Relaxed structures: P21/m HfS3(001) on P4/nmm Ba2OTe(001)

4 cells of HfS3(001) on 3 of Ba2OTe(001), with [010] along [110]; the film is strained by +4.9% and −0.7% in the plane and −0.5% along its normal. The learned potential PET-MAD placed the film on the substrate, for up to three pairs of terminations. DFT then relaxed up to 6 Å on each side of the interface, with the rest of the substrate held and the rest of the film rigid, and the same atoms of each slab alone.

The interface (24 Ba, 24 Hf, 12 O, 72 S and 12 Te atoms), relaxed in r2SCAN+rVV10:
144
Lattice="5.0417 5.0417 0 -10.0835 5.0417 0 0 0 57.6" pbc="T T F"
Ba -5.038 2.524 7.199
Ba 0.003 2.524 7.199
Ba -5.038 7.565 7.199
Te -7.561 5.045 7.521
Te -2.519 5.045 7.521
Te 2.523 5.045 7.521
O -5.037 2.526 9.579
O 0.005 2.526 9.579
O -5.037 7.567 9.579
Ba -2.528 2.521 10.48
Ba 2.514 2.521 10.48
Ba -5.048 5.042 10.485
Ba -0.006 5.042 10.485
Ba 5.036 5.042 10.485
Ba -2.528 7.563 10.48
O -7.563 5.042 11.361
O -2.521 5.042 11.361
O 2.521 5.042 11.361
Te -5.042 2.521 13.446
Te 0 2.521 13.446
Te -5.042 7.563 13.446
Ba -7.563 5.042 13.8
Ba -2.521 5.042 13.8
Ba 2.521 5.042 13.8
Ba -5.042 2.521 17.114
Ba 0 2.521 17.114
Ba -5.042 7.563 17.114
Te -7.563 5.042 17.469
Te -2.521 5.042 17.469
Te 2.521 5.042 17.469
O -5.042 2.521 19.553
O 0 2.521 19.553
O -5.042 7.563 19.553
Ba 0 0.001 20.455
Ba -2.525 2.518 20.457
Ba -5.045 5.038 20.469
Ba -0.003 5.041 20.456
Ba -7.559 7.564 20.456
Ba -2.524 7.558 20.47
O -7.568 5.041 21.37
O -2.521 5.035 21.372
O 2.519 5.039 21.371
Te -0.002 2.518 23.314
Te -5.041 7.555 23.352
Te -0.007 7.562 23.35
Ba -2.501 5.014 23.776
Ba 2.517 5.04 23.772
Ba -7.587 5.06 23.772
S -0.561 0.557 26.828
S -2.036 2.032 26.824
S 1.951 3.068 26.828
S 0.476 4.543 26.824
S -4.343 4.342 26.854
S -5.828 5.805 26.858
S -1.834 6.851 26.854
S -3.297 8.336 26.859
Hf -0.043 2.551 28.413
Hf -6.333 3.799 28.425
Hf 2.477 5.072 28.399
Hf -3.836 6.344 28.426
S -1.932 4.439 29.241
S -8.238 5.704 29.242
S 0.589 6.96 29.238
S -5.717 8.225 29.239
S -1.306 1.288 30.248
S 1.219 3.813 30.248
S -5.085 5.071 30.265
S -2.563 7.592 30.265
Hf -3.195 3.18 31.092
Hf -0.674 5.701 31.092
Hf -6.976 6.961 31.092
Hf -4.455 9.482 31.092
S 1.116 1.403 32.65
S -5.186 2.663 32.65
S -1.2 3.702 32.647
S 3.637 3.924 32.65
S -7.502 4.963 32.647
S -2.665 5.184 32.65
S 1.321 6.223 32.647
S -4.981 7.483 32.647
S -1.448 1.424 35.702
S -2.914 2.906 35.721
S 1.073 3.945 35.702
S -5.229 5.205 35.702
S -0.393 5.427 35.721
S -6.695 6.687 35.721
S -2.708 7.726 35.702
S -4.174 9.208 35.721
Hf -0.916 3.421 37.269
Hf -7.218 4.681 37.269
Hf 1.605 5.941 37.269
Hf -4.697 7.202 37.269
S 0.974 1.532 38.115
S -5.328 2.793 38.115
S 3.495 4.053 38.115
S -2.807 5.314 38.115
S -2.175 2.16 39.118
S 0.345 4.681 39.118
S -5.957 5.942 39.118
S -3.436 8.463 39.118
Hf -0.288 0.273 39.965
Hf 2.233 2.794 39.965
Hf -4.069 4.054 39.965
Hf -1.548 6.575 39.965
S 0.242 2.278 41.523
S -6.06 3.538 41.523
S -2.075 4.577 41.52
S 2.763 4.798 41.523
S -8.377 5.837 41.52
S -3.54 6.059 41.523
S 0.446 7.098 41.52
S -5.856 8.358 41.52
S -2.322 2.298 44.576
S 2.514 2.52 44.595
S -3.788 3.781 44.595
S 0.198 4.819 44.576
S 5.035 5.041 44.595
S -6.104 6.08 44.576
S -1.267 6.301 44.595
S -3.583 8.601 44.576
Hf -1.79 4.295 46.143
Hf -8.093 5.556 46.143
Hf 0.73 6.816 46.143
Hf -5.572 8.076 46.143
S 0.1 2.404 46.98
S -6.202 3.665 46.98
S 2.621 4.925 46.98
S -3.681 6.186 46.98
S -3.051 3.034 47.984
S -0.53 5.555 47.984
S -6.832 6.816 47.984
S -4.311 9.336 47.984
Hf -1.164 1.148 48.825
Hf 1.357 3.669 48.825
Hf -4.945 4.929 48.825
Hf -2.424 7.45 48.825
S 0.831 1.674 50.388
S -5.471 2.934 50.388
S -0.64 3.147 50.382
S 3.352 4.195 50.388
S -6.942 4.407 50.382
S -2.95 5.455 50.388
S 1.881 5.668 50.382
S -4.422 6.928 50.382

The strained slab of P21/m HfS3(001) alone (24 Hf and 72 S atoms), relaxed in r2SCAN+rVV10:
96
Lattice="5.0417 5.0417 0 -10.0835 5.0417 0 0 0 38.4" pbc="T T F"
S -0.571 0.555 7.428
S -2.043 2.027 7.435
S 1.95 3.077 7.428
S -4.352 4.337 7.429
S 0.478 4.548 7.436
S -5.824 5.808 7.436
S -1.83 6.858 7.429
S -3.303 8.329 7.436
Hf -0.045 2.549 8.992
Hf -6.347 3.81 8.993
Hf 2.476 5.07 8.992
Hf -3.826 6.33 8.993
S -1.932 4.438 9.834
S -8.235 5.698 9.834
S 0.588 6.958 9.834
S -5.714 8.219 9.834
S -1.302 1.287 10.836
S 1.219 3.807 10.836
S -5.083 5.068 10.836
S -2.562 7.589 10.836
Hf -3.195 3.178 11.676
Hf -0.674 5.699 11.676
Hf -6.977 6.959 11.676
Hf -4.456 9.48 11.676
S 1.116 1.401 13.234
S -5.186 2.661 13.234
S -1.201 3.7 13.231
S 3.637 3.922 13.234
S -7.503 4.961 13.231
S -2.665 5.182 13.234
S 1.32 6.221 13.231
S -4.982 7.481 13.231
S -1.448 1.422 16.286
S -2.914 2.904 16.305
S 1.072 3.942 16.286
S -5.23 5.203 16.286
S -0.393 5.425 16.305
S -6.695 6.685 16.305
S -2.709 7.724 16.286
S -4.175 9.206 16.305
Hf -0.916 3.418 17.854
Hf -7.219 4.679 17.854
Hf 1.605 5.939 17.854
Hf -4.698 7.2 17.854
S 0.973 1.53 18.699
S -5.329 2.791 18.699
S 3.494 4.051 18.699
S -2.808 5.312 18.699
S -2.176 2.158 19.702
S 0.345 4.679 19.702
S -5.957 5.94 19.702
S -3.436 8.461 19.702
Hf -0.288 0.271 20.549
Hf 2.232 2.792 20.549
Hf -4.07 4.052 20.549
Hf -1.549 6.573 20.549
S 0.241 2.276 22.107
S -6.061 3.536 22.107
S -2.075 4.575 22.104
S 2.762 4.796 22.107
S -8.377 5.835 22.104
S -3.54 6.057 22.107
S 0.446 7.096 22.104
S -5.856 8.356 22.104
S -2.323 2.296 25.16
S 2.514 2.518 25.179
S -3.789 3.779 25.179
S 0.198 4.817 25.16
S 5.034 5.039 25.179
S -6.104 6.077 25.16
S -1.268 6.299 25.179
S -3.583 8.598 25.16
Hf -1.791 4.293 26.727
Hf -8.093 5.553 26.727
Hf 0.73 6.814 26.727
Hf -5.572 8.074 26.727
S 0.1 2.402 27.564
S -6.202 3.663 27.564
S 2.621 4.923 27.564
S -3.681 6.184 27.564
S -3.051 3.032 28.568
S -0.531 5.553 28.568
S -6.833 6.814 28.568
S -4.312 9.334 28.568
Hf -1.164 1.146 29.409
Hf 1.356 3.667 29.409
Hf -4.946 4.927 29.409
Hf -2.425 7.448 29.409
S 0.831 1.672 30.972
S -5.471 2.932 30.972
S -0.641 3.145 30.966
S 3.352 4.192 30.972
S -6.943 4.405 30.966
S -2.95 5.453 30.972
S 1.88 5.666 30.966
S -4.422 6.926 30.966
